Relaxed crystal structures

MoTeSe (P-6m2), relaxed in r2SCAN+rVV10:
{"group": "P-6m2", "cell": {"a": 3.418, "c": 13.646}, "sites": [["Mo", "1a", 0, 0, 0], ["Mo", "1d", "1/3", "2/3", 0.5], ["Te", "2h", "1/3", "2/3", 0.135], ["Se", "2g", 0, 0, 0.3812]]}

WTeSe (P-6m2), relaxed in r2SCAN+rVV10:
{"group": "P-6m2", "cell": {"a": 3.412, "c": 13.705}, "sites": [["W", "1a", 0, 0, 0], ["W", "1d", "1/3", "2/3", 0.5], ["Te", "2h", "1/3", "2/3", 0.135], ["Se", "2g", 0, 0, 0.3812]]}

W2TeSe3 (P-6m2), relaxed in r2SCAN+rVV10:
{"group": "P-6m2", "cell": {"a": 3.357, "c": 26.987}, "sites": [["W", "1e", "2/3", "1/3", 0], ["Te", "2h", "1/3", "2/3", 0.0694], ["Se", "2g", 0, 0, 0.1976], ["W", "2h", "1/3", "2/3", 0.2586], ["Se", "2g", 0, 0, 0.3195], ["Se", "2i", "2/3", "1/3", 0.439], ["W", "1b", 0, 0, 0.5]]}

MoTeSe (C2/m), relaxed in r2SCAN+rVV10:
{"group": "C2/m", "cell": {"a": 14.922, "b": 3.33, "c": 6.286, "beta": 114.46}, "sites": [["Mo", "4i", 0.2431, 0, 0.1713], ["Te", "4i", 0.1368, 0, 0.4558], ["Se", "4i", 0.3857, 0, 0.0546]]}
